Relaxed structures: Fd-3m ZnGa2O4(110) on P21/c Pb2O3(10-1)

1 cell of ZnGa2O4(110) on 1 of Pb2O3(10-1), with [1-10] along [010]; the film is strained by +2.0% and −3.8% in the plane and +0.2% along its normal. The learned potential PET-MAD placed the film on the substrate, for up to three pairs of terminations. DFT then relaxed up to 6 Å on each side of the interface, with the rest of the substrate held and the rest of the film rigid, and the same atoms of each slab alone.

The interface (28 Ga, 98 O, 28 Pb and 14 Zn atoms), relaxed in r2SCAN+rVV10:
168
Lattice="5.6587 0 0 0 8.4903 0 0 0 56" pbc="T T F"
O 2.231 5.737 6.559
O 4.984 4.028 6.784
O 2.038 2.291 7.107
Pb 4.127 1.865 7.503
Pb 4.07 5.79 7.575
Pb 1.277 4.136 7.678
Pb 1.31 7.993 7.655
O 3.527 7.78 8.18
O 0.301 6.036 8.572
O 3.042 4.652 9.074
O 0.344 3.166 9.468
O 3.415 1.761 9.824
O 0.763 0.101 9.945
Pb 4.247 8.078 10.529
Pb 4.229 3.64 10.635
Pb 1.449 1.859 10.895
Pb 1.471 5.864 10.981
O 4.933 5.425 11.485
O 2.313 3.706 11.672
O 5.278 2.354 12.091
O 2.448 0.835 12.641
O 5.142 7.973 13.059
O 2.111 6.283 13.306
Pb 4.269 1.357 13.789
Pb 4.3 5.807 13.762
Pb 1.39 8.081 14.148
Pb 1.359 3.631 14.176
O 3.547 3.155 14.631
O 0.516 1.465 14.879
O 3.211 0.113 15.297
O 0.381 7.084 15.847
O 3.346 5.732 16.265
O 0.718 4.042 16.513
Pb 4.188 3.566 16.968
Pb 4.219 7.606 16.995
Pb 1.47 1.39 17.382
Pb 1.439 5.84 17.355
O 4.94 0.914 17.838
O 2.313 7.714 18.085
O 5.278 6.362 18.503
O 2.448 4.843 19.053
O 5.142 3.491 19.471
O 2.111 1.801 19.719
Pb 4.3 1.325 20.175
Pb 4.269 5.365 20.202
Pb 1.39 3.599 20.561
Pb 1.359 7.639 20.588
O 3.547 7.163 21.044
O 0.516 5.473 21.291
O 3.211 4.121 21.709
O 0.381 2.602 22.259
O 3.346 1.25 22.678
O 0.768 7.991 23.055
Pb 4.213 3.129 23.425
Pb 1.497 5.473 23.52
Pb 4.206 7.565 23.59
Pb 1.448 1.374 23.768
O 5.07 4.917 24.115
O 2.282 3.224 24.533
O 5.188 1.804 24.86
O 2.629 0.28 25.402
O 5.013 7.562 25.97
Pb 0.736 3.85 26.349
O 2.102 5.781 26.349
Pb 1.318 7.652 26.668
Pb 4.268 0.922 26.802
O 0.753 1.286 27.145
O 3.388 2.41 27.959
Pb 3.926 5.527 28.073
O 0.976 3.639 28.618
O 3.959 7.845 28.581
Ga 1.413 1.884 28.765
O 1.201 7.68 28.753
O 5.591 1.297 30.002
Zn 4.057 2.444 29.982
O 2.707 5.78 30.021
Ga 2.588 7.763 30.043
Ga 5.395 7.792 29.99
O 5.291 5.85 30.082
O 2.495 1.277 30.167
Zn 1.135 4.695 30.197
O 3.987 7.685 31.371
O 1.147 7.894 31.398
Ga 3.999 5.655 31.468
Ga 1.134 1.36 31.565
O 3.987 3.633 31.558
O 1.146 3.385 31.654
O 2.675 5.519 32.949
Zn 3.96 0.293 32.976
O 2.454 1.518 33.008
O 5.474 1.516 32.989
Ga 2.564 3.519 32.964
Ga 5.383 3.523 32.974
O 5.278 5.517 32.979
Zn 1.142 6.731 32.969
O 1.137 3.392 34.328
O 3.966 3.646 34.328
Ga 1.137 1.396 34.444
Ga 3.967 5.642 34.445
O 3.966 7.637 34.559
O 1.137 7.89 34.559
O 2.447 1.276 35.918
O 5.485 1.276 35.919
Zn 3.966 2.492 35.917
Zn 1.137 4.544 35.918
O 2.656 5.761 35.918
O 5.277 5.761 35.919
Ga 2.551 7.764 35.918
Ga 5.381 7.765 35.918
O 3.966 7.637 37.276
O 1.137 7.891 37.276
Ga 1.137 1.397 37.393
Ga 3.966 5.641 37.391
O 1.136 3.392 37.507
O 3.967 3.645 37.507
Zn 3.967 0.299 38.866
O 2.448 1.516 38.867
O 5.486 1.516 38.866
Ga 2.552 3.519 38.866
Ga 5.38 3.519 38.866
O 2.656 5.521 38.867
O 5.276 5.521 38.866
Zn 1.136 6.738 38.865
O 1.137 3.392 40.224
O 3.966 3.646 40.224
Ga 1.137 1.396 40.339
Ga 3.967 5.642 40.341
O 3.966 7.637 40.455
O 1.137 7.89 40.455
O 2.447 1.276 41.814
O 5.485 1.276 41.814
Zn 3.966 2.492 41.813
Zn 1.137 4.544 41.814
O 2.656 5.761 41.814
O 5.277 5.761 41.814
Ga 2.551 7.764 41.814
Ga 5.381 7.765 41.813
O 3.966 7.637 43.172
O 1.137 7.891 43.172
Ga 1.137 1.397 43.289
Ga 3.966 5.641 43.287
O 1.136 3.392 43.403
O 3.967 3.645 43.403
O 2.473 1.521 44.732
O 5.459 1.52 44.733
Zn 1.136 6.66 44.7
Zn 3.966 0.261 44.764
Ga 2.535 3.558 44.756
Ga 5.397 3.557 44.756
O 2.681 5.518 44.77
O 5.25 5.517 44.771
Ga 1.137 1.394 46.14
O 1.137 3.36 46.128
O 3.966 3.656 46.115
O 1.135 7.916 46.21
Ga 3.967 5.592 46.39
O 3.968 7.66 46.441
Zn 3.967 2.316 47.385
O 2.505 1.178 47.619
O 5.43 1.18 47.623
Ga 2.439 7.639 47.602
Ga 5.494 7.639 47.606
O 2.583 5.802 47.678
O 5.352 5.802 47.68
Zn 1.139 4.52 48.01
Ga 1.141 1.456 48.944
O 1.138 8.042 49.024
O 1.141 3.156 49.354

The strained slab of Fd-3m ZnGa2O4(110) alone (28 Ga, 56 O and 14 Zn atoms), relaxed in r2SCAN+rVV10:
98
Lattice="5.6587 0 0 0 8.4903 0 0 0 34.56" pbc="T T F"
O 0.934 3.157 6.794
O 0.929 8.044 7.118
Ga 0.93 1.457 7.196
Zn 0.93 4.509 8.147
O 2.292 1.189 8.523
O 5.226 1.19 8.522
O 2.371 5.8 8.475
O 5.147 5.8 8.476
Ga 2.23 7.639 8.537
Ga 5.287 7.639 8.537
Zn 3.758 2.316 8.764
O 3.758 7.663 9.7
Ga 3.759 5.597 9.758
O 0.929 7.92 9.927
Ga 0.929 1.398 10.002
O 0.929 3.368 10.017
O 3.758 3.659 10.033
Zn 3.758 0.267 11.377
O 2.264 1.524 11.411
O 5.252 1.524 11.411
Ga 2.328 3.562 11.39
Ga 5.189 3.561 11.39
O 2.472 5.523 11.377
O 5.044 5.523 11.377
Zn 0.929 6.671 11.438
O 0.929 3.397 12.741
O 3.758 3.651 12.741
Ga 0.929 1.401 12.856
Ga 3.758 5.647 12.858
O 3.757 7.642 12.972
O 0.929 7.895 12.972
O 2.238 1.281 14.331
O 5.277 1.282 14.331
Zn 3.757 2.498 14.329
Zn 0.929 4.549 14.331
O 2.448 5.766 14.331
O 5.069 5.766 14.331
Ga 2.343 7.769 14.331
Ga 5.173 7.77 14.33
O 3.758 7.642 15.689
O 0.928 7.896 15.688
Ga 0.929 1.402 15.806
Ga 3.758 5.646 15.804
O 0.928 3.397 15.92
O 3.758 3.65 15.92
Zn 3.758 0.304 17.279
O 2.239 1.521 17.279
O 5.277 1.521 17.279
Ga 2.344 3.525 17.278
Ga 5.172 3.524 17.278
O 2.447 5.527 17.279
O 5.068 5.526 17.279
Zn 0.928 6.743 17.277
O 0.929 3.397 18.637
O 3.758 3.651 18.636
Ga 0.929 1.401 18.752
Ga 3.758 5.647 18.753
O 3.757 7.642 18.868
O 0.929 7.895 18.868
O 2.238 1.281 20.227
O 5.277 1.282 20.227
Zn 3.757 2.498 20.225
Zn 0.929 4.549 20.227
O 2.448 5.766 20.226
O 5.069 5.766 20.227
Ga 2.343 7.769 20.226
Ga 5.173 7.77 20.226
O 3.758 7.642 21.585
O 0.928 7.896 21.584
Ga 0.929 1.402 21.701
Ga 3.758 5.646 21.7
O 0.928 3.397 21.816
O 3.758 3.65 21.816
O 2.265 1.526 23.145
O 5.25 1.526 23.145
Zn 0.927 6.665 23.113
Zn 3.758 0.266 23.176
Ga 2.327 3.563 23.168
Ga 5.189 3.562 23.168
O 2.472 5.523 23.183
O 5.042 5.522 23.183
O 0.929 3.365 24.54
O 3.758 3.661 24.528
Ga 0.928 1.399 24.553
O 0.926 7.921 24.623
Ga 3.759 5.597 24.802
O 3.76 7.665 24.854
Zn 3.758 2.321 25.798
O 2.296 1.183 26.032
O 5.222 1.185 26.035
Ga 2.23 7.645 26.015
Ga 5.285 7.644 26.019
O 2.375 5.807 26.091
O 5.143 5.807 26.092
Zn 0.931 4.525 26.422
Ga 0.932 1.461 27.357
O 0.929 8.047 27.436
O 0.932 3.161 27.766
